Relaxed structures from a DFT study of the midpoint of the slip by 1/2[1-11] on (110) in a random bcc Mo0.5Ta0.5 alloy

They can include metastable forms and reference structures, such as a clean host or a free molecule. Learned potentials proposed many of the starting structures, and made any amorphous part.

The alloy (36 Mo and 36 Ta atoms), relaxed in r2SCAN with the slip held at 50% of its length:
72
Lattice="7.4367 -5.2586 0 1.8592 10.5171 0 0.4648 -1.3146 13.8701" pbc="T T T"
Mo 5.552 -3.934 1.123
Ta 4.637 -1.325 1.127
Ta 7.459 -1.277 1.092
Mo 3.715 1.316 1.145
Mo 6.503 1.31 1.089
Mo 2.799 3.934 1.116
Ta 5.546 3.934 1.108
Ta 8.362 3.967 1.124
Mo 1.878 6.551 1.114
Ta 1.859 -1.356 1.183
Ta 0.932 1.314 1.174
Mo 4.637 6.568 1.162
Mo 7.47 -5.283 3.421
Ta 6.493 -2.674 3.405
Mo 3.685 -2.612 3.404
Mo 2.785 -0.004 3.409
Ta 5.592 0.029 3.412
Ta 8.427 -0.03 3.364
Mo 1.85 2.628 3.429
Ta 7.446 2.59 3.384
Ta 4.6 2.677 3.386
Mo 3.708 5.276 3.38
Ta 6.503 5.289 3.434
Mo 2.802 7.885 3.43
Mo 5.622 -3.937 5.709
Ta 4.613 -1.374 5.711
Mo 1.838 -1.305 5.689
Ta 7.467 -1.306 5.728
Mo 0.918 1.29 5.666
Ta 3.689 1.316 5.653
Mo 6.494 1.33 5.694
Mo 5.559 3.924 5.682
Mo 2.807 3.957 5.659
Ta 8.345 3.982 5.686
Ta 1.849 6.564 5.694
Ta 4.696 6.587 5.663
Mo 5.621 0.005 7.936
Ta 4.69 2.613 7.948
Ta 1.825 2.672 7.925
Ta 6.489 5.25 7.924
Mo 2.797 7.896 7.925
Ta 7.464 -5.237 7.998
Mo 3.726 -2.641 7.985
Mo 6.484 -2.612 7.987
Ta 2.852 -0.015 7.97
Mo 8.33 0.025 7.98
Mo 7.481 2.611 7.956
Ta 3.646 5.258 7.971
Mo 7.448 -1.237 10.221
Mo 6.498 1.258 10.185
Mo 3.703 1.356 10.247
Mo 8.343 3.861 10.226
Mo 1.866 6.583 10.211
Ta 5.641 -4.011 10.319
Ta 1.822 -1.317 10.254
Ta 4.673 -1.269 10.256
Ta 0.973 1.386 10.329
Ta 5.567 3.88 10.26
Mo 2.756 4.008 10.267
Ta 4.685 6.583 10.255
Ta 5.064 1.289 12.641
Ta 7.894 1.264 12.636
Mo 6.124 -1.36 12.694
Ta 3.286 -1.307 12.737
Mo 2.294 1.345 12.741
Mo 1.452 3.869 12.681
Mo 4.159 3.911 12.729
Ta 6.916 4.016 12.709
Ta 3.263 6.513 12.698
Mo 6.021 6.609 12.732
Ta 2.284 9.243 12.669
Mo 6.954 -3.894 12.786

The alloy (36 Mo and 36 Ta atoms), relaxed in r2SCAN with the slip held at 50% of its length:
72
Lattice="7.4361 -5.2581 0 1.859 10.5162 0 -1.3943 0 13.8748" pbc="T T T"
Ta 2.41 9.194 1.233
Mo 6.924 -3.925 1.276
Mo 3.302 -1.332 1.295
Mo 6.002 -1.303 1.285
Ta 2.348 1.272 1.258
Mo 5.127 1.277 1.274
Ta 7.894 1.376 1.252
Ta 4.163 3.894 1.253
Ta 1.315 3.953 1.25
Ta 6.989 4.032 1.309
Mo 3.277 6.564 1.283
Mo 6.014 6.633 1.281
Mo 4.189 0.013 3.548
Ta 0.436 2.575 3.544
Ta 5.107 5.299 3.534
Mo 4.224 7.898 3.539
Mo 5.09 -2.611 3.563
Ta 1.429 -0.06 3.61
Ta 6.959 -0.024 3.563
Mo 3.221 2.613 3.575
Ta 5.994 2.62 3.582
Mo 2.316 5.245 3.558
Mo 7.911 5.276 3.585
Ta 1.439 7.899 3.586
Mo 7 -3.962 5.808
Ta 3.256 -1.295 5.843
Mo 6.043 -1.316 5.832
Mo 2.326 1.32 5.843
Mo 5.075 1.261 5.837
Ta 1.37 3.942 5.807
Mo 6.99 3.943 5.826
Ta 6.101 6.548 5.818
Ta 3.26 6.605 5.809
Ta 7.843 1.351 5.903
Ta 4.2 3.892 5.856
Mo 2.31 9.215 5.875
Ta 5.073 -2.594 8.096
Mo 1.423 -0.039 8.096
Mo 4.174 0.038 8.114
Mo 6.945 0.002 8.129
Ta 0.502 2.62 8.126
Mo 3.264 2.612 8.121
Ta 6.053 2.631 8.108
Ta 7.924 5.216 8.098
Ta 5.077 5.291 8.144
Mo 1.428 7.886 8.143
Mo 4.141 7.892 8.141
Ta 2.269 5.259 8.152
Ta 3.227 -1.312 10.385
Ta 6.086 -1.335 10.39
Ta -0.44 1.262 10.385
Ta 2.309 1.336 10.388
Ta 5.111 1.307 10.411
Mo 6.976 3.919 10.397
Mo 1.408 3.964 10.408
Mo 4.157 3.953 10.393
Mo 0.477 6.592 10.383
Mo 3.252 6.595 10.405
Ta 6.058 6.554 10.431
Mo 2.305 9.184 10.386
Mo 5.079 -2.596 12.725
Mo 1.465 -0.068 12.689
Mo 4.148 -0.003 12.68
Ta 6.914 0.026 12.682
Ta 0.512 2.604 12.678
Mo 3.284 2.614 12.69
Ta 6.069 2.704 12.689
Ta 2.289 5.251 12.671
Ta 5.08 5.318 12.716
Ta 7.948 5.268 12.698
Mo 1.441 7.865 12.674
Mo 4.161 7.883 12.678

The alloy (36 Mo and 36 Ta atoms), relaxed in r2SCAN with the slip held at 50% of its length:
72
Lattice="7.4361 -5.2581 0 1.859 10.5162 0 0.4648 -1.3145 13.8702" pbc="T T T"
Mo 5.567 -3.881 1.067
Mo 4.699 -1.356 1.065
Ta 1.896 -1.304 1.099
Mo 7.407 -1.293 1.081
Ta 3.749 1.23 1.08
Mo 6.521 1.278 1.127
Mo 0.899 1.35 1.128
Ta 2.727 3.925 1.134
Ta 5.518 3.913 1.105
Ta 1.878 6.635 1.102
Mo 4.694 6.583 1.086
Ta 8.351 4.038 1.165
Mo 6.066 -1.296 3.535
Ta 2.278 1.267 3.531
Ta 3.315 6.576 3.542
Mo 6.092 6.579 3.539
Mo 6.938 -3.944 3.555
Ta 3.324 -1.372 3.565
Mo 5.095 1.297 3.563
Ta 7.886 1.345 3.594
Ta 1.354 3.931 3.579
Mo 4.153 3.872 3.572
Ta 6.917 3.994 3.567
Mo 2.333 9.235 3.563
Ta 5.105 -2.601 5.841
Mo 6.939 -0.057 5.846
Mo 1.432 -0.019 5.83
Ta 3.234 2.618 5.824
Mo 8.85 2.628 5.839
Ta 7.958 5.227 5.831
Ta 5.116 5.302 5.831
Mo 7.904 -2.635 5.854
Mo 4.176 0.004 5.858
Ta 6.059 2.568 5.877
Ta 2.273 5.3 5.913
Mo 4.165 7.911 5.87
Ta 6.929 -3.903 8.093
Mo 3.286 -1.357 8.1
Mo 6.031 -1.272 8.117
Ta 2.359 1.302 8.131
Mo 5.126 1.291 8.131
Ta 7.917 1.314 8.117
Mo 1.367 3.944 8.134
Mo 5.998 6.583 8.144
Ta 2.351 9.156 8.096
Ta 4.127 3.946 8.163
Ta 6.934 3.975 8.151
Mo 3.283 6.574 8.152
Ta 5.093 -2.632 10.389
Ta 7.94 -2.649 10.402
Ta 1.416 -0.05 10.393
Ta 4.175 0.027 10.408
Ta 6.974 -0.018 10.421
Mo 6.018 2.633 10.414
Mo 8.826 2.602 10.411
Mo 3.269 2.655 10.419
Ta 7.914 5.242 10.435
Mo 2.333 5.279 10.407
Mo 5.11 5.287 10.42
Mo 4.167 7.869 10.409
Mo 6.953 -3.92 12.688
Mo 3.298 -1.359 12.663
Mo 6.026 -1.316 12.686
Ta 2.355 1.281 12.671
Mo 5.142 1.312 12.682
Ta 7.909 1.347 12.697
Ta 1.36 3.957 12.685
Ta 4.168 3.963 12.678
Ta 6.965 3.984 12.706
Mo 3.268 6.579 12.659
Mo 6.017 6.583 12.677
Ta 2.367 9.199 12.691

The alloy (36 Mo and 36 Ta atoms), relaxed in r2SCAN with the slip held at 50% of its length:
72
Lattice="7.4361 -5.2581 0 1.859 10.5162 0 -0.4648 1.3145 13.8749" pbc="T T T"
Ta 3.764 9.204 1.039
Mo 4.674 -1.326 1.08
Mo 7.416 -1.335 1.089
Mo 0.931 1.317 1.118
Ta 3.726 1.292 1.084
Mo 6.503 1.271 1.104
Ta 5.541 3.914 1.1
Ta 2.742 3.967 1.124
Ta 1.86 6.623 1.072
Mo 4.677 6.585 1.104
Mo 7.436 6.624 1.066
Ta 8.357 4.015 1.161
Mo 6.515 -2.595 3.313
Mo 5.598 7.879 3.319
Ta 2.809 -0.095 3.427
Mo 5.578 -0.025 3.365
Ta 1.869 2.594 3.421
Mo 4.625 2.609 3.432
Ta 7.357 2.631 3.418
Ta 0.901 5.245 3.385
Mo 3.728 5.217 3.39
Ta 6.538 5.346 3.383
Ta 2.782 7.887 3.421
Mo 1.873 10.567 3.385
Ta 5.177 -2.692 5.751
Mo 6.966 0.01 5.848
Mo 1.351 0.06 5.849
Mo 0.489 2.642 5.823
Ta 2.327 5.224 5.808
Mo 7.922 5.226 5.845
Ta 4.209 7.957 5.83
Ta 4.185 0.043 5.875
Mo 3.24 2.621 5.9
Mo 5.985 2.559 5.874
Ta 5.136 5.192 5.854
Ta 1.35 7.921 5.907
Ta 6.996 -3.992 8.112
Mo 3.201 -1.303 8.147
Ta 5.995 -1.29 8.098
Mo 2.345 1.283 8.13
Mo 5.099 1.348 8.142
Mo 4.204 3.932 8.147
Ta 6.994 3.933 8.129
Ta 6.014 6.611 8.136
Mo 7.881 1.31 8.151
Ta 1.429 3.942 8.153
Ta 3.201 6.577 8.172
Mo 2.349 9.202 8.171
Ta 5.122 -2.649 10.436
Mo 1.38 -0.016 10.416
Ta 4.167 -0.004 10.393
Ta 7.011 -0.02 10.409
Ta 0.478 2.581 10.392
Ta 6.044 2.611 10.428
Ta 3.244 2.656 10.42
Mo 7.892 5.231 10.415
Mo 2.341 5.287 10.426
Mo 5.091 5.263 10.418
Mo 1.404 7.905 10.416
Mo 4.188 7.917 10.419
Ta 7.017 -3.942 12.704
Mo 3.239 -1.307 12.689
Mo 6.021 -1.293 12.716
Mo 2.37 1.272 12.667
Mo 5.094 1.316 12.718
Ta 7.863 1.321 12.694
Ta 1.422 3.909 12.694
Mo 4.206 3.948 12.687
Ta 6.971 3.974 12.715
Ta 3.246 6.595 12.691
Ta 6.037 6.616 12.712
Mo 2.34 9.2 12.665

The alloy (36 Mo and 36 Ta atoms), relaxed in r2SCAN with the slip held at 50% of its length:
72
Lattice="7.4361 -5.2581 0 1.859 10.5162 0 1.3943 0 13.87" pbc="T T T"
Mo 4.683 -1.338 1.107
Mo 7.406 -1.336 1.107
Mo 0.923 1.317 1.128
Ta 3.735 1.299 1.089
Mo 6.498 1.272 1.119
Ta 5.541 3.913 1.112
Ta 2.738 3.98 1.134
Ta 1.851 6.625 1.093
Mo 4.676 6.586 1.135
Mo 7.442 6.617 1.093
Ta 3.772 9.206 1.05
Ta 8.36 4.01 1.16
Mo 6.484 -2.623 3.356
Ta 2.825 -0.056 3.415
Mo 5.579 0.002 3.354
Ta 8.35 -0.027 3.395
Ta 1.848 2.584 3.368
Mo 4.622 2.62 3.403
Ta 7.37 2.617 3.426
Mo 3.719 5.25 3.394
Ta 6.509 5.305 3.384
Mo 9.3 5.283 3.366
Ta 2.82 7.903 3.412
Mo 5.621 7.887 3.359
Mo 7.425 -1.314 5.63
Mo 0.995 1.304 5.617
Ta 4.621 -1.301 5.677
Mo 6.455 1.248 5.68
Mo 3.709 1.315 5.656
Ta 5.655 3.902 5.736
Ta 2.751 3.953 5.698
Mo 8.412 3.957 5.68
Ta 1.758 6.588 5.727
Ta 4.645 6.593 5.666
Ta 7.527 6.59 5.692
Mo 3.681 9.186 5.676
Ta 7.823 -2.616 8.037
Ta 1.467 -0.034 8.087
Mo 4.26 -0.017 8.133
Mo 6.951 0.036 8.122
Ta 3.343 2.607 8.119
Mo 2.253 5.255 8.136
Ta 7.857 5.275 8.128
Mo 5.022 -2.645 8.154
Mo 6.091 2.627 8.167
Ta 8.863 2.673 8.168
Ta 5.007 5.251 8.179
Mo 4.207 7.883 8.165
Ta 6.983 -3.956 10.428
Mo 3.247 -1.341 10.44
Ta 6.032 -1.317 10.409
Ta 8.859 -1.348 10.407
Ta 2.346 1.261 10.387
Ta 5.108 1.337 10.432
Ta 7.911 1.301 10.44
Mo 9.762 3.929 10.422
Mo 4.181 3.968 10.429
Mo 6.942 3.964 10.442
Mo 3.263 6.59 10.44
Mo 6.039 6.6 10.445
Mo 5.108 -2.624 12.7
Mo 7.88 -2.614 12.713
Ta 1.439 0.003 12.701
Mo 4.233 -0.04 12.673
Mo 6.954 -0.004 12.719
Ta 3.276 2.595 12.689
Mo 6.064 2.637 12.686
Ta 8.827 2.661 12.717
Ta 2.281 5.263 12.696
Ta 5.104 5.285 12.696
Ta 7.897 5.304 12.717
Mo 4.2 7.888 12.68

The alloy (36 Mo and 36 Ta atoms), relaxed in r2SCAN with the slip held at 50% of its length:
72
Lattice="7.4361 -5.2581 0 1.859 10.5162 0 -1.3943 0 13.8725" pbc="T T T"
Mo 5.584 -3.896 1.105
Ta 1.908 -1.302 1.057
Mo 4.679 -1.33 1.108
Mo 7.405 -1.334 1.104
Mo 0.922 1.321 1.131
Ta 3.737 1.297 1.091
Mo 6.504 1.267 1.123
Ta 5.544 3.903 1.114
Ta 2.737 3.97 1.136
Ta 1.851 6.625 1.091
Mo 4.675 6.589 1.137
Ta 8.362 4.01 1.168
Mo 3.756 -2.622 3.357
Mo 6.486 -2.616 3.371
Ta 2.822 -0.058 3.435
Mo 0.014 0.017 3.399
Mo 5.584 0.011 3.365
Ta 1.835 2.575 3.381
Mo 4.621 2.614 3.415
Ta 7.389 2.624 3.443
Ta 0.911 5.231 3.411
Mo 3.71 5.248 3.4
Ta 6.502 5.304 3.383
Ta 2.826 7.901 3.422
Ta 4.651 -1.303 5.647
Mo 0.962 1.3 5.64
Ta 4.648 6.593 5.64
Ta 5.64 -3.98 5.652
Mo 1.847 -1.306 5.689
Mo 7.432 -1.317 5.658
Mo 3.721 1.325 5.663
Mo 6.467 1.272 5.675
Ta 5.604 3.9 5.707
Mo 8.389 3.941 5.673
Ta 2.76 3.951 5.658
Ta 1.794 6.611 5.758
Mo 3.683 -2.624 7.945
Ta 6.439 -2.619 7.919
Ta 0.109 -0.044 7.942
Mo 2.867 0.007 7.901
Mo 5.543 0.047 7.919
Ta 1.863 2.62 7.96
Mo 4.638 2.64 7.966
Ta 7.44 2.609 8.002
Mo 0.842 5.237 7.992
Ta 3.624 5.256 8.022
Ta 6.521 5.288 8.011
Mo 2.843 7.879 8.007
Ta 3.204 -1.309 10.38
Ta 6.085 -1.335 10.386
Ta -0.463 1.259 10.363
Ta 2.339 1.333 10.416
Ta 5.18 1.312 10.377
Mo 6.953 3.921 10.43
Mo 1.433 3.971 10.401
Ta 5.992 6.584 10.425
Mo 4.188 3.951 10.453
Mo 0.518 6.568 10.474
Mo 3.219 6.594 10.472
Mo 2.278 9.169 10.465
Mo 5.085 -2.602 12.725
Mo 1.436 -0.035 12.682
Mo 4.167 0.001 12.717
Ta 6.937 -0.014 12.699
Ta 0.492 2.584 12.7
Mo 3.281 2.622 12.694
Ta 6.037 2.651 12.732
Ta 2.327 5.274 12.723
Ta 5.112 5.308 12.739
Ta 7.933 5.281 12.728
Mo 1.405 7.894 12.699
Mo 4.179 7.904 12.722

The alloy (36 Mo and 36 Ta atoms), relaxed in r2SCAN with the slip held at 50% of its length:
72
Lattice="7.4361 -5.2581 0 1.859 10.5162 0 0.4648 -1.3145 13.8706" pbc="T T T"
Mo 5.571 -3.9 1.112
Ta 1.897 -1.304 1.07
Mo 7.407 -1.332 1.144
Ta 3.745 1.291 1.123
Mo 6.514 1.271 1.14
Ta 5.559 3.916 1.101
Ta 2.747 3.974 1.149
Ta 8.356 4.02 1.148
Ta 1.853 6.625 1.088
Mo 4.663 6.578 1.131
Mo 4.675 -1.333 1.153
Mo 0.92 1.312 1.156
Mo 7.446 -5.242 3.405
Mo 3.751 -2.618 3.369
Mo 6.486 -2.615 3.393
Mo 5.584 0.013 3.388
Ta 8.354 -0.032 3.41
Ta 1.836 2.57 3.399
Mo 4.625 2.616 3.414
Ta 7.392 2.621 3.425
Mo 3.711 5.248 3.395
Ta 6.5 5.31 3.364
Ta 2.822 7.9 3.413
Ta 2.821 -0.059 3.454
Ta 4.66 6.611 5.647
Ta 5.64 -3.971 5.668
Mo 1.845 -1.299 5.714
Ta 4.649 -1.294 5.688
Mo 7.431 -1.318 5.684
Mo 0.955 1.297 5.669
Mo 3.719 1.322 5.695
Mo 6.469 1.258 5.677
Ta 2.763 3.937 5.656
Ta 5.598 3.894 5.698
Mo 8.384 3.944 5.668
Ta 1.803 6.608 5.745
Ta 7.477 -5.298 7.941
Mo 2.814 -0.038 7.947
Mo 4.642 2.613 7.944
Ta 7.45 2.625 7.932
Mo 3.693 -2.623 7.978
Ta 6.459 -2.598 7.955
Mo 5.561 0.048 7.962
Mo 8.332 -0.004 7.961
Ta 1.87 2.612 7.973
Ta 3.667 5.264 7.978
Ta 6.486 5.297 7.981
Mo 2.833 7.881 7.969
Mo 1.877 -1.382 10.221
Ta 3.698 1.393 10.237
Mo 8.398 3.85 10.235
Mo 5.557 3.999 10.195
Mo 1.872 6.552 10.21
Ta 5.584 -4.013 10.338
Ta 4.633 -1.286 10.253
Ta 7.445 -1.304 10.267
Ta 0.931 1.235 10.327
Ta 6.492 1.375 10.257
Mo 2.787 3.997 10.25
Mo 4.666 6.572 10.262
Ta 6.978 4.045 12.649
Mo 3.291 -1.372 12.7
Mo 5.141 1.271 12.688
Ta 7.922 1.328 12.698
Ta 1.376 3.888 12.707
Ta 4.191 3.956 12.671
Mo 3.24 6.579 12.664
Mo 5.997 6.631 12.74
Ta 2.37 9.251 12.673
Mo 6.94 -3.879 12.779
Mo 6.03 -1.317 12.752
Ta 2.35 1.228 12.751
